Relaxed structures from a DFT study of Sb on Si's site at the 90° Shockley partial in Si (Fd-3m)

They can include metastable forms and reference structures, such as a clean host or a free molecule. Learned potentials proposed many of the starting structures, and made any amorphous part.

The defect in the dipole's cell (SbSi575, charge +1), relaxed in r2SCAN:
576
Lattice="18.8602 -18.9094 0.0129 21.0645 18.9094 -0.0214 0 0 15.3992" pbc="T T T"
Si 19.65 -16.152 0.016
Si 21.836 -15.347 0.019
Si 21.742 -12.99 0.013
Si 17.305 -12.195 0.015
Si 23.926 -12.161 0.012
Si 10.544 -9.835 0.006
Si 17.267 -9.83 0.011
Si 23.9 -9.82 0.008
Si 19.493 -9.049 0.011
Si 19.52 -6.689 0.011
Si 26.126 -6.701 0
Si 8.258 -5.879 0.009
Si 15.072 -5.891 0.004
Si 21.747 -5.902 0.008
Si 28.339 -5.935 0.023
Si 28.381 -3.59 0.03
Si 15.168 -3.525 0.004
Si 21.848 -3.544 0.008
Si 3.683 -2.758 0.019
Si 17.442 -2.754 0.004
Si 24.082 -2.757 -0.001
Si 17.737 -0.405 0.013
Si 1.088 0.395 0.028
Si 19.975 0.398 -0.005
Si 20.254 2.748 0.006
Si 7.343 2.791 0.001
Si 13.744 2.896 0.017
Si 29.284 3.441 0.004
Si 22.503 3.544 0.005
Si 15.953 3.606 0.007
Si 36.286 3.564 -0.009
Si 29.348 5.84 0.021
Si 16.015 5.941 0.01
Si 22.613 5.902 0.004
Si 18.225 6.711 0.003
Si 24.856 6.679 0.005
Si 24.89 9.046 0.003
Si 11.644 9.062 -0.009
Si 18.248 9.056 0.005
Si 13.849 9.825 0.026
Si 20.456 9.847 -0.002
Si 27.125 9.832 0.013
Si 20.424 12.202 -0.005
Si 27.103 12.207 0.001
Si 16.021 12.94 -0.01
Si 22.632 12.993 -0.005
Si 22.54 15.351 -0.008
Si 18.113 16.118 -0.013
Si 3.353 -0.399 0.08
Si 7.632 0.429 0.071
Si 13.827 12.157 0.059
Si 30.597 -2.859 0.158
Si 13.349 0.614 0.263
Si 31.132 -0.612 0.658
Si 11.136 0.618 1.254
Si 33.339 -0.599 1.661
Si 11.72 -3.42 1.806
Si 10.58 2.869 1.76
Si 16.342 -16.157 1.942
Si 18.539 -15.344 1.944
Si 18.428 -12.988 1.938
Si 25.027 -12.959 1.923
Si 13.937 -12.218 1.938
Si 20.635 -12.197 1.937
Si 13.905 -9.83 1.93
Si 20.599 -9.842 1.933
Si 27.188 -9.819 1.907
Si 29.406 -9.096 1.926
Si 9.426 -9.032 1.942
Si 16.146 -9.047 1.939
Si 22.806 -9.045 1.934
Si 29.401 -6.776 1.934
Si 16.171 -6.674 1.941
Si 22.83 -6.696 1.932
Si 9.434 -6.628 1.93
Si 18.418 -5.901 1.937
Si 25.045 -5.918 1.926
Si 11.687 -5.819 1.869
Si 25.126 -3.569 1.928
Si 4.836 -3.534 1.949
Si 18.518 -3.539 1.94
Si 33.75 -2.894 1.93
Si 20.769 -2.751 1.93
Si 14.057 -2.698 1.908
Si 27.571 -0.456 1.881
Si 21.042 -0.399 1.913
Si 23.313 0.388 1.864
Si 37.717 0.392 1.914
Si 23.61 2.738 1.919
Si 4.081 2.76 1.933
Si 16.965 2.757 1.937
Sb 32.705 3.369 1.918
Si 19.19 3.547 1.933
Si 25.902 3.492 1.915
Si 6.231 3.609 1.905
Si 12.713 3.731 1.921
Si 19.295 5.902 1.929
Si 25.979 5.868 1.921
Si 12.735 6.038 1.931
Si 32.722 5.993 1.921
Si 14.95 6.739 1.935
Si 21.519 6.697 1.928
Si 8.344 6.768 1.862
Si 28.263 9.036 1.938
Si 14.954 9.066 1.946
Si 21.555 9.057 1.927
Si 17.153 9.847 1.93
Si 23.779 9.846 1.926
Si 17.118 12.189 1.928
Si 23.756 12.21 1.923
Si 19.312 12.981 1.923
Si 25.979 13.009 1.926
Si 19.219 15.33 1.915
Si 21.402 16.139 1.915
Si 21.09 18.498 1.925
Si 31.594 -6.012 2.022
Si 27.342 -2.808 1.958
Si 7.058 -2.704 1.956
Si 14.529 -0.37 2.009
Si 4.483 0.414 2
Si 16.747 0.403 1.961
Si 30.148 2.588 2.033
Si 28.239 6.636 1.96
Si 31.575 -3.686 2.092
Si 6.795 -0.338 2.107
Si 29.766 0.273 2.327
Si 11.235 -0.34 3.461
Si 34.276 0.291 3.694
Si 9.47 3.684 3.695
Si 26.09 -9.072 3.839
Si 12.794 -6.622 3.826
Si 24.07 -2.764 3.85
Si 10.66 -2.646 3.754
Si 24.282 -0.409 3.826
Si 36.589 -0.434 3.79
Si 1.109 0.402 3.846
Si 26.5 0.361 3.782
Si 13.685 2.784 3.827
Si 22.517 3.54 3.846
Si 36.263 3.544 3.848
Si 22.624 5.904 3.848
Si 9.451 6.008 3.764
Si 24.87 6.685 3.845
Si 24.908 9.06 3.846
Si 20.415 12.191 3.849
Si 27.146 12.255 3.847
Si 22.621 12.983 3.846
Si 22.523 15.339 3.841
Si 18.117 16.131 3.84
Si 19.657 -16.148 3.87
Si 21.84 -15.342 3.87
Si 15.073 -13.001 3.867
Si 21.738 -12.992 3.862
Si 17.299 -12.208 3.862
Si 23.929 -12.194 3.857
Si 23.891 -9.852 3.856
Si 10.542 -9.841 3.872
Si 17.267 -9.843 3.86
Si 19.492 -9.058 3.858
Si 12.779 -9.021 3.851
Si 19.521 -6.699 3.857
Si 26.09 -6.746 3.851
Si 28.306 -6.046 3.855
Si 15.056 -5.864 3.865
Si 21.745 -5.906 3.856
Si 8.321 -5.799 3.865
Si 28.324 -3.74 3.866
Si 21.844 -3.551 3.853
Si 34.82 -3.613 3.881
Si 15.128 -3.488 3.87
Si 8.311 -3.385 3.854
Si 3.658 -2.767 3.864
Si 17.421 -2.74 3.867
Si 3.34 -0.407 3.87
Si 17.721 -0.392 3.922
Si 13.431 0.427 3.901
Si 19.992 0.397 3.873
Si 20.267 2.748 3.855
Si 26.948 2.693 3.888
Si 7.298 2.893 3.856
Si 15.901 3.555 3.857
Si 29.342 5.832 3.916
Si 15.992 5.906 3.859
Si 18.207 6.688 3.853
Si 31.589 6.67 3.887
Si 11.643 6.773 3.852
Si 18.237 9.038 3.85
Si 11.639 9.093 3.859
Si 13.856 9.815 3.878
Si 20.445 9.836 3.852
Si 27.147 9.863 3.856
Si 13.841 12.138 3.911
Si 16.02 12.954 3.861
Si 30.46 -2.882 4.029
Si 34.086 2.642 3.975
Si 29.275 3.433 4.022
Si 7.706 0.604 4.123
Si 29.894 -0.637 4.546
Si 9.909 0.609 5.123
Si 27.681 -0.623 5.529
Si 10.447 2.852 5.627
Si 11.71 -3.43 5.739
Si 33.411 -0.451 5.725
Si 37.708 0.39 5.709
Si 8.358 6.747 5.714
Si 21.112 18.506 5.744
Si 16.328 -16.158 5.802
Si 18.529 -15.354 5.798
Si 18.42 -12.996 5.792
Si 25.025 -12.944 5.796
Si 13.947 -12.199 5.79
Si 20.628 -12.206 5.789
Si 20.59 -9.851 5.787
Si 13.918 -9.823 5.772
Si 27.194 -9.83 5.76
Si 22.797 -9.06 5.78
Si 29.4 -9.068 5.795
Si 9.423 -9.032 5.799
Si 16.154 -9.044 5.783
Si 16.182 -6.677 5.778
Si 22.815 -6.715 5.782
Si 29.395 -6.747 5.803
Si 9.432 -6.634 5.789
Si 31.6 -6.009 5.845
Si 18.426 -5.904 5.781
Si 25.026 -5.947 5.776
Si 11.681 -5.826 5.765
Si 4.82 -3.551 5.78
Si 25.083 -3.613 5.779
Si 18.53 -3.546 5.78
Si 27.292 -2.906 5.771
Si 20.78 -2.752 5.78
Si 33.703 -2.81 5.789
Si 7.028 -2.707 5.771
Si 14.018 -2.692 5.818
Si 21.058 -0.402 5.791
Si 4.321 0.408 5.822
Si 16.587 0.409 5.846
Si 23.295 0.401 5.775
Si 4.085 2.772 5.783
Si 16.952 2.75 5.785
Si 23.585 2.751 5.785
Si 19.186 3.54 5.777
Si 25.853 3.529 5.792
Si 32.852 3.513 5.825
Si 6.24 3.63 5.8
Si 12.659 3.585 5.754
Si 12.703 5.929 5.762
Si 19.293 5.898 5.777
Si 25.965 5.895 5.781
Si 32.792 5.889 5.781
Si 14.915 6.696 5.784
Si 21.521 6.688 5.774
Si 28.221 6.67 5.816
Si 14.937 9.035 5.799
Si 21.554 9.048 5.774
Si 28.255 9.056 5.788
Si 17.144 9.815 5.776
Si 23.779 9.834 5.773
Si 17.122 12.157 5.772
Si 23.751 12.198 5.768
Si 19.307 12.982 5.772
Si 25.972 12.994 5.771
Si 19.222 15.338 5.769
Si 21.408 16.143 5.767
Si 31.576 -3.688 5.9
Si 6.529 -0.373 5.883
Si 14.265 -0.332 5.947
Si 30.632 2.667 5.896
Si 31.228 0.36 6.175
Si 9.816 -0.371 7.308
Si 26.768 0.328 7.542
Si 10.409 -2.679 7.596
Si 24.446 -0.413 7.641
Si 34.521 0.365 7.603
Si 9.467 3.677 7.587
Si 9.443 5.999 7.641
Si 19.655 -16.151 7.722
Si 21.839 -15.346 7.72
Si 15.078 -12.995 7.717
Si 21.743 -12.99 7.714
Si 17.299 -12.199 7.717
Si 23.927 -12.16 7.712
Si 10.55 -9.859 7.717
Si 17.265 -9.834 7.713
Si 23.9 -9.819 7.708
Si 19.491 -9.05 7.711
Si 12.786 -9.048 7.699
Si 26.108 -9.039 7.685
Si 12.815 -6.662 7.675
Si 19.519 -6.69 7.711
Si 26.126 -6.7 7.701
Si 8.257 -5.877 7.712
Si 15.071 -5.894 7.705
Si 21.747 -5.902 7.708
Si 28.339 -5.935 7.723
Si 28.381 -3.591 7.732
Si 34.811 -3.641 7.688
Si 8.185 -3.505 7.699
Si 15.168 -3.528 7.704
Si 21.85 -3.543 7.709
Si 3.682 -2.758 7.72
Si 17.441 -2.755 7.705
Si 24.084 -2.755 7.701
Si 17.736 -0.406 7.713
Si 36.73 -0.415 7.664
Si 1.089 0.395 7.731
Si 19.974 0.398 7.696
Si 20.253 2.748 7.707
Si 27.017 2.689 7.667
Si 34.025 2.701 7.73
Si 7.344 2.791 7.7
Si 13.743 2.896 7.716
Si 29.326 3.432 7.749
Si 22.501 3.544 7.709
Si 15.952 3.606 7.706
Si 36.233 3.551 7.707
Si 29.36 5.83 7.721
Si 16.014 5.941 7.709
Si 22.613 5.902 7.705
Si 31.606 6.648 7.702
Si 11.647 6.74 7.683
Si 18.225 6.711 7.703
Si 24.857 6.679 7.708
Si 24.89 9.046 7.704
Si 11.644 9.061 7.691
Si 18.247 9.056 7.704
Si 13.849 9.823 7.725
Si 20.455 9.847 7.698
Si 27.125 9.831 7.716
Si 20.424 12.202 7.697
Si 27.103 12.206 7.701
Si 16.022 12.935 7.69
Si 22.631 12.994 7.695
Si 22.54 15.352 7.693
Si 18.106 16.129 7.689
Si 3.354 -0.399 7.781
Si 7.632 0.429 7.771
Si 13.827 12.155 7.759
Si 30.595 -2.86 7.858
Si 13.349 0.614 7.962
Si 31.134 -0.617 8.363
Si 11.136 0.618 8.954
Si 33.34 -0.613 9.359
Si 11.72 -3.421 9.505
Si 10.579 2.868 9.459
Si 16.334 -16.148 9.641
Si 18.534 -15.343 9.643
Si 18.429 -12.987 9.638
Si 25.027 -12.958 9.622
Si 13.899 -12.252 9.637
Si 20.636 -12.196 9.636
Si 13.895 -9.859 9.629
Si 20.6 -9.84 9.633
Si 27.188 -9.82 9.607
Si 16.135 -9.06 9.639
Si 29.406 -9.097 9.626
Si 9.429 -9.037 9.642
Si 22.808 -9.042 9.634
Si 29.4 -6.778 9.633
Si 16.167 -6.684 9.641
Si 22.834 -6.692 9.632
Si 9.435 -6.632 9.63
Si 18.414 -5.906 9.637
Si 25.049 -5.911 9.626
Si 11.687 -5.82 9.569
Si 25.138 -3.559 9.628
Si 4.836 -3.534 9.648
Si 18.517 -3.542 9.64
Si 33.748 -2.902 9.628
Si 20.768 -2.752 9.63
Si 14.057 -2.699 9.608
Si 21.042 -0.4 9.613
Si 27.608 -0.432 9.585
Si 23.313 0.389 9.564
Si 37.714 0.401 9.614
Si 23.615 2.738 9.618
Si 4.085 2.761 9.633
Si 16.963 2.757 9.636
Si 32.729 3.387 9.627
Si 19.187 3.548 9.633
Si 25.909 3.49 9.615
Si 6.234 3.609 9.604
Si 12.713 3.731 9.621
Si 32.724 5.803 9.619
Si 19.294 5.902 9.629
Si 25.985 5.867 9.621
Si 12.735 6.037 9.631
Si 14.95 6.739 9.635
Si 21.518 6.698 9.628
Si 8.345 6.768 9.562
Si 28.266 9.03 9.637
Si 14.954 9.065 9.646
Si 21.554 9.057 9.626
Si 17.153 9.845 9.629
Si 23.778 9.846 9.625
Si 17.119 12.186 9.627
Si 23.756 12.211 9.623
Si 19.31 12.985 9.622
Si 25.978 13.009 9.626
Si 19.214 15.336 9.614
Si 21.399 16.141 9.615
Si 21.086 18.5 9.625
Si 31.593 -6.015 9.721
Si 27.355 -2.789 9.658
Si 7.058 -2.703 9.656
Si 14.529 -0.371 9.709
Si 4.485 0.414 9.7
Si 16.745 0.402 9.661
Si 30.381 2.641 9.73
Si 28.247 6.63 9.659
Si 31.574 -3.691 9.79
Si 6.796 -0.337 9.806
Si 29.805 0.335 10.021
Si 11.234 -0.34 11.161
Si 34.254 0.329 11.372
Si 9.471 3.684 11.395
Si 26.091 -9.07 11.539
Si 12.777 -9.027 11.544
Si 26.092 -6.743 11.55
Si 12.793 -6.627 11.523
Si 24.073 -2.761 11.548
Si 10.659 -2.646 11.453
Si 24.289 -0.407 11.523
Si 36.569 -0.422 11.482
Si 1.111 0.403 11.543
Si 26.507 0.367 11.475
Si 33.994 2.698 11.506
Si 13.684 2.784 11.527
Si 22.514 3.541 11.541
Si 36.217 3.533 11.532
Si 22.625 5.904 11.546
Si 9.452 6.008 11.464
Si 31.605 6.639 11.55
Si 24.871 6.685 11.541
Si 24.908 9.061 11.544
Si 20.415 12.191 11.547
Si 27.146 12.255 11.545
Si 22.621 12.984 11.545
Si 22.522 15.34 11.539
Si 18.11 16.141 11.537
Si 19.662 -16.147 11.563
Si 21.844 -15.34 11.567
Si 15.071 -13.01 11.554
Si 21.739 -12.991 11.561
Si 17.294 -12.211 11.559
Si 23.931 -12.193 11.557
Si 10.548 -9.865 11.561
Si 23.892 -9.851 11.555
Si 17.265 -9.846 11.558
Si 19.491 -9.059 11.557
Si 19.521 -6.699 11.556
Si 28.307 -6.043 11.554
Si 15.055 -5.867 11.563
Si 21.746 -5.905 11.555
Si 8.32 -5.797 11.561
Si 28.328 -3.737 11.563
Si 21.847 -3.55 11.551
Si 34.82 -3.618 11.576
Si 15.127 -3.49 11.569
Si 8.311 -3.384 11.553
Si 3.657 -2.767 11.563
Si 17.42 -2.742 11.566
Si 3.341 -0.407 11.569
Si 17.72 -0.392 11.621
Si 13.431 0.427 11.6
Si 19.991 0.397 11.571
Si 20.265 2.748 11.553
Si 26.978 2.695 11.575
Si 7.299 2.894 11.556
Si 15.9 3.555 11.557
Si 29.354 5.822 11.614
Si 15.992 5.906 11.559
Si 18.206 6.688 11.553
Si 11.643 6.773 11.552
Si 18.237 9.038 11.551
Si 11.639 9.092 11.559
Si 13.856 9.815 11.578
Si 20.445 9.836 11.551
Si 27.147 9.862 11.552
Si 13.841 12.137 11.61
Si 16.02 12.95 11.561
Si 30.462 -2.875 11.725
Si 29.317 3.422 11.675
Si 7.706 0.604 11.823
Si 29.901 -0.625 12.228
Si 9.909 0.609 12.823
Si 27.688 -0.62 13.22
Si 10.447 2.852 13.328
Si 11.71 -3.43 13.438
Si 33.406 -0.452 13.398
Si 37.708 0.39 13.398
Si 32.851 3.514 13.442
Si 8.359 6.748 13.414
Si 21.112 18.506 13.439
Si 16.33 -16.158 13.468
Si 18.531 -15.354 13.485
Si 18.42 -12.995 13.486
Si 25.025 -12.944 13.495
Si 13.947 -12.198 13.476
Si 20.628 -12.205 13.487
Si 20.59 -9.85 13.485
Si 13.918 -9.823 13.467
Si 27.195 -9.829 13.459
Si 22.798 -9.06 13.479
Si 29.4 -9.068 13.494
Si 9.423 -9.032 13.479
Si 16.154 -9.043 13.479
Si 16.182 -6.677 13.477
Si 22.816 -6.714 13.481
Si 29.395 -6.746 13.502
Si 9.432 -6.634 13.482
Si 31.599 -6.007 13.544
Si 18.426 -5.904 13.48
Si 25.027 -5.946 13.475
Si 11.681 -5.826 13.461
Si 4.82 -3.551 13.479
Si 25.085 -3.611 13.477
Si 18.53 -3.545 13.478
Si 27.295 -2.902 13.468
Si 20.78 -2.752 13.478
Si 33.702 -2.811 13.478
Si 7.028 -2.707 13.47
Si 14.018 -2.692 13.517
Si 21.058 -0.402 13.489
Si 4.322 0.408 13.521
Si 16.587 0.408 13.545
Si 23.295 0.401 13.469
Si 4.085 2.772 13.482
Si 16.952 2.75 13.484
Si 23.584 2.751 13.475
Si 19.186 3.54 13.476
Si 25.852 3.529 13.468
Si 6.24 3.631 13.5
Si 12.659 3.585 13.454
Si 12.703 5.929 13.462
Si 19.293 5.898 13.476
Si 25.965 5.895 13.477
Si 32.792 5.889 13.466
Si 14.915 6.696 13.485
Si 21.521 6.688 13.472
Si 28.221 6.67 13.503
Si 14.937 9.035 13.5
Si 21.554 9.048 13.473
Si 28.255 9.056 13.485
Si 17.144 9.816 13.477
Si 23.779 9.834 13.471
Si 17.121 12.157 13.473
Si 23.751 12.198 13.467
Si 19.307 12.982 13.469
Si 25.972 12.994 13.469
Si 19.221 15.337 13.461
Si 21.408 16.143 13.465
Si 31.574 -3.686 13.597
Si 6.53 -0.373 13.583
Si 14.265 -0.332 13.646
Si 30.632 2.668 13.581
Si 31.227 0.362 13.872
Si 9.816 -0.371 15.008
Si 26.762 0.324 15.232
Si 34.129 2.65 15.249
Si 10.409 -2.679 15.295
Si 24.441 -0.415 15.337
Si 34.538 0.317 15.278
Si 9.467 3.677 15.287
Si 9.443 5.999 15.341
Si 15.082 -12.983 15.404
Si 12.788 -9.042 15.392
Si 26.108 -9.04 15.385
Si 12.815 -6.657 15.373
Si 34.81 -3.634 15.384
Si 8.186 -3.506 15.397
Si 36.75 -0.43 15.356
Si 26.987 2.688 15.353
Si 11.647 6.74 15.382
Si 31.589 6.678 15.365
